Relaxed structures from a DFT study of Rh(CH3NC(CH2)NCH3)(CO)2 adsorbed on Si-terminated MnP-type RhSi(011) (axes b < a < c)

They can include metastable forms and reference structures, such as a clean host or a free molecule. Learned potentials proposed many of the starting structures, and made any amorphous part.

A slab (C6H8N2O2Rh49Si48), relaxed in rev-vdW-DF2 with the first 48 atoms held:
115
Lattice="13.2151 0 0 -5.5688 11.9845 0 0 0 25" pbc="T T F"
Si 12.645 1.027 6
Si 5.431 1.414 6
Si 7.949 4.023 6
Si 0.735 4.41 6
Si 3.253 7.019 6
Si 9.255 7.406 6
Si -1.443 10.016 6
Si 4.559 10.403 6
Rh 10.353 0.718 6.726
Rh 1.421 2.201 6.726
Rh 5.657 3.714 6.726
Rh 9.94 5.197 6.726
Rh 0.961 6.71 6.726
Rh 5.244 8.194 6.726
Rh -3.735 9.707 6.726
Rh 0.548 11.19 6.726
Rh 3.475 0.243 6.992
Rh 7.711 1.756 6.992
Rh -1.221 3.239 6.992
Rh 3.015 4.752 6.992
Rh 7.298 6.235 6.992
Rh -1.681 7.748 6.992
Rh 2.602 9.231 6.992
Rh 6.838 10.744 6.992
Si 3.701 2.543 7.718
Si 9.702 2.93 7.718
Si -0.995 5.539 7.718
Si 5.006 5.926 7.718
Si 7.524 8.535 7.718
Si 0.31 8.922 7.718
Si 2.828 11.531 7.718
Si -4.386 11.918 7.718
Si 0.161 2.173 8.795
Si 6.162 2.559 8.795
Si 8.68 5.169 8.795
Si 1.466 5.556 8.795
Si 3.984 8.165 8.795
Si -3.23 8.552 8.795
Si -0.712 11.161 8.795
Si 5.289 11.548 8.795
Rh 6.848 0.35 9.521
Rh 11.084 1.863 9.521
Rh 2.152 3.346 9.521
Rh 6.388 4.859 9.521
Rh -2.544 6.343 9.521
Rh 1.692 7.856 9.521
Rh 5.975 9.339 9.521
Rh -3.004 10.852 9.521
Rh 4.235 1.398 9.694
Rh 8.441 2.93 9.728
Rh 3.752 5.917 9.748
Rh 8.045 7.383 9.741
Rh -0.953 8.915 9.736
Rh 7.552 11.882 9.73
Rh -0.467 4.392 9.758
Rh 3.37 10.407 9.771
Si 1.937 1.097 10.413
Si 9.105 0.739 10.461
Si 4.417 3.7 10.501
Si 10.45 4.081 10.495
Si -0.272 6.705 10.477
Si 5.774 7.051 10.512
Si 8.27 9.677 10.499
Si 1.057 10.067 10.472
Si 11.668 0.802 11.551
Si 4.761 9.358 11.625
Si 5.62 0.449 11.653
Si 0.985 3.417 11.738
Si 7.004 3.788 11.686
Si 9.412 6.466 11.689
Si 2.331 6.744 11.678
Si -2.433 9.795 11.719
Rh 3.303 0.165 12.104
Rh 2.435 9.124 12.246
Rh 7.73 1.557 12.256
Rh -1.381 3.106 12.281
Rh 3.026 4.543 12.3
Rh 7.136 6.141 12.34
Rh -1.7 7.571 12.256
Rh 6.798 10.608 12.32
Rh 0.671 1.131 12.357
Rh 4.16 11.547 12.43
Rh 5.01 2.595 12.485
Rh 9.241 4.133 12.509
Rh 0.311 5.613 12.488
Rh 4.559 7.149 12.524
Rh 8.812 8.664 12.534
Rh -0.166 10.147 12.484
Si -1.989 5.322 13.019
Si 0.54 7.925 13.018
Si 1.851 11.309 13.043
Si 9.92 1.919 13.142
Si 5.233 4.895 13.099
Si 6.539 8.309 13.246
Si 2.741 2.192 13.31
Si -4.123 11.015 13.257
C 6.207 10.529 14.207
Rh 11.604 0.5 14.32
H 0.4 3.397 14.874
O 6.065 9.475 14.857
N -3.985 11.445 14.995
C 1.388 0.824 15.264
N 0.164 1.311 15.293
C 2.563 1.735 15.262
H 3.504 1.228 15.507
H -1.914 11.031 15.465
H -3.058 9.675 15.602
C 0.005 2.721 15.655
C 10.465 0.595 15.795
H -1.061 2.943 15.773
C -2.941 10.756 15.77
H 2.465 2.647 15.861
H 0.518 2.934 16.608
O 9.76 0.598 16.709
H -3.069 10.956 16.843

A slab (C6H8N2O2Rh49Si48), relaxed in rev-vdW-DF2 with the first 48 atoms held:
115
Lattice="13.2151 0 0 -5.5688 11.9845 0 0 0 25" pbc="T T F"
Si 12.645 1.027 6
Si 5.431 1.414 6
Si 7.949 4.023 6
Si 0.735 4.41 6
Si 3.253 7.019 6
Si 9.255 7.406 6
Si -1.443 10.016 6
Si 4.559 10.403 6
Rh 10.353 0.718 6.726
Rh 1.421 2.201 6.726
Rh 5.657 3.714 6.726
Rh 9.94 5.197 6.726
Rh 0.961 6.71 6.726
Rh 5.244 8.194 6.726
Rh -3.735 9.707 6.726
Rh 0.548 11.19 6.726
Rh 3.475 0.243 6.992
Rh 7.711 1.756 6.992
Rh -1.221 3.239 6.992
Rh 3.015 4.752 6.992
Rh 7.298 6.235 6.992
Rh -1.681 7.748 6.992
Rh 2.602 9.231 6.992
Rh 6.838 10.744 6.992
Si 3.701 2.543 7.718
Si 9.702 2.93 7.718
Si -0.995 5.539 7.718
Si 5.006 5.926 7.718
Si 7.524 8.535 7.718
Si 0.31 8.922 7.718
Si 2.828 11.531 7.718
Si -4.386 11.918 7.718
Si 0.161 2.173 8.795
Si 6.162 2.559 8.795
Si 8.68 5.169 8.795
Si 1.466 5.556 8.795
Si 3.984 8.165 8.795
Si -3.23 8.552 8.795
Si -0.712 11.161 8.795
Si 5.289 11.548 8.795
Rh 6.848 0.35 9.521
Rh 11.084 1.863 9.521
Rh 2.152 3.346 9.521
Rh 6.388 4.859 9.521
Rh -2.544 6.343 9.521
Rh 1.692 7.856 9.521
Rh 5.975 9.339 9.521
Rh -3.004 10.852 9.521
Rh 4.234 1.397 9.694
Rh 8.441 2.924 9.729
Rh -0.464 4.397 9.743
Rh 3.746 5.912 9.739
Rh 8.048 7.396 9.736
Rh -0.953 8.915 9.738
Rh 3.375 10.415 9.777
Rh 7.545 11.867 9.764
Si 1.936 1.098 10.419
Si 9.111 0.734 10.476
Si 4.413 3.697 10.493
Si 10.452 4.09 10.474
Si -0.27 6.705 10.48
Si 5.759 7.066 10.468
Si 8.256 9.683 10.543
Si 1.061 10.067 10.473
Si 5.623 0.441 11.648
Si 11.688 0.776 11.57
Si 4.767 9.398 11.642
Si 0.986 3.416 11.723
Si 7.002 3.758 11.671
Si 9.439 6.485 11.676
Si 2.329 6.749 11.673
Si -2.417 9.81 11.718
Rh 3.305 0.173 12.115
Rh -1.376 3.133 12.228
Rh 7.152 6.12 12.245
Rh 2.448 9.134 12.25
Rh 7.731 1.554 12.265
Rh 3.028 4.541 12.288
Rh -1.685 7.581 12.269
Rh 0.676 1.139 12.373
Rh 5.016 2.59 12.476
Rh 9.234 4.154 12.483
Rh 0.321 5.616 12.489
Rh 4.563 7.13 12.499
Rh -0.156 10.147 12.489
Rh 6.788 10.591 12.545
Rh 4.174 11.575 12.479
Rh 8.853 8.685 12.576
Si -1.982 5.324 13.011
Si 0.553 7.926 13.029
Si 6.577 8.244 13.036
Si 9.909 1.974 13.111
Si 5.239 4.891 13.075
Si 1.849 11.312 13.054
Si 2.758 2.217 13.303
Si -4.109 11.048 13.31
Rh 11.63 0.753 14.275
C 6.182 10.727 14.487
H 0.568 3.528 14.837
N -3.977 11.531 15.038
C 1.418 0.918 15.272
N 0.211 1.456 15.258
C 2.615 1.794 15.265
O 5.974 9.989 15.388
H 3.545 1.263 15.503
C 0.114 2.877 15.608
H -1.928 11.073 15.561
H -0.941 3.156 15.689
H -3.116 9.759 15.729
C 10.523 0.985 15.771
H 2.553 2.718 15.848
C -2.968 10.841 15.858
H 0.609 3.07 16.574
O 9.846 1.074 16.701
H -3.108 11.085 16.92

A slab (C6H8N2O2Rh49Si48), relaxed in rev-vdW-DF2 with the first 48 atoms held:
115
Lattice="13.2151 0 0 -5.5688 11.9845 0 0 0 25" pbc="T T F"
Si 12.645 1.027 6
Si 5.431 1.414 6
Si 7.949 4.023 6
Si 0.735 4.41 6
Si 3.253 7.019 6
Si 9.255 7.406 6
Si -1.443 10.016 6
Si 4.559 10.403 6
Rh 10.353 0.718 6.726
Rh 1.421 2.201 6.726
Rh 5.657 3.714 6.726
Rh 9.94 5.197 6.726
Rh 0.961 6.71 6.726
Rh 5.244 8.194 6.726
Rh -3.735 9.707 6.726
Rh 0.548 11.19 6.726
Rh 3.475 0.243 6.992
Rh 7.711 1.756 6.992
Rh -1.221 3.239 6.992
Rh 3.015 4.752 6.992
Rh 7.298 6.235 6.992
Rh -1.681 7.748 6.992
Rh 2.602 9.231 6.992
Rh 6.838 10.744 6.992
Si 3.701 2.543 7.718
Si 9.702 2.93 7.718
Si -0.995 5.539 7.718
Si 5.006 5.926 7.718
Si 7.524 8.535 7.718
Si 0.31 8.922 7.718
Si 2.828 11.531 7.718
Si -4.386 11.918 7.718
Si 0.161 2.173 8.795
Si 6.162 2.559 8.795
Si 8.68 5.169 8.795
Si 1.466 5.556 8.795
Si 3.984 8.165 8.795
Si -3.23 8.552 8.795
Si -0.712 11.161 8.795
Si 5.289 11.548 8.795
Rh 6.848 0.35 9.521
Rh 11.084 1.863 9.521
Rh 2.152 3.346 9.521
Rh 6.388 4.859 9.521
Rh -2.544 6.343 9.521
Rh 1.692 7.856 9.521
Rh 5.975 9.339 9.521
Rh -3.004 10.852 9.521
Rh 4.219 1.383 9.722
Rh 8.436 2.924 9.732
Rh -0.463 4.398 9.747
Rh 3.757 5.947 9.728
Rh 8.045 7.389 9.732
Rh -0.953 8.918 9.72
Rh 7.572 11.91 9.743
Rh 3.346 10.378 9.767
Si 4.417 3.724 10.437
Si 9.122 0.717 10.477
Si 1.929 1.089 10.519
Si 10.445 4.08 10.472
Si -0.286 6.719 10.455
Si 5.762 7.07 10.487
Si 8.256 9.7 10.485
Si 1.054 10.061 10.497
Si 2.279 6.751 11.572
Si 4.754 9.453 11.648
Si 5.611 0.425 11.662
Si 11.731 0.787 11.678
Si 0.964 3.396 11.699
Si 6.945 3.803 11.72
Si 9.402 6.446 11.664
Si -2.382 9.797 11.665
Rh -1.389 3.157 12.249
Rh 2.991 4.569 12.162
Rh -1.7 7.561 12.237
Rh 3.307 0.177 12.276
Rh 7.695 1.564 12.253
Rh 7.095 6.147 12.254
Rh 2.447 9.08 12.307
Rh 6.84 10.553 12.285
Rh 4.991 2.603 12.359
Rh 0.306 5.588 12.423
Rh 0.734 1.177 12.55
Rh 9.207 4.153 12.483
Rh 8.856 8.639 12.499
Rh -0.153 10.121 12.509
Rh 4.139 11.618 12.486
Rh 4.471 7.116 12.608
Si 9.931 1.947 13.018
Si -2.006 5.336 13.024
Si 6.578 8.3 13.01
Si 0.468 7.907 13.13
Si -4.136 10.945 13.077
Si 1.841 11.308 13.055
Si 2.774 2.382 13.309
Si 5.177 4.878 13.299
Rh 2.276 6.865 14.304
C 4.106 7.7 14.54
H 0.524 4.144 14.681
N 3.169 2.727 15.059
C 4.843 4.574 15.208
C 3.439 4.083 15.26
N 2.421 4.919 15.3
O 4.679 8.275 15.399
H 3.544 0.721 15.531
H 5.008 1.723 15.587
H 5.549 3.813 15.565
C 1.09 4.384 15.599
C 3.927 1.713 15.81
H 4.986 5.506 15.77
C 1.493 7.723 15.769
H 0.525 5.153 16.143
H 1.159 3.467 16.201
O 1.094 8.301 16.686
H 3.78 1.855 16.89
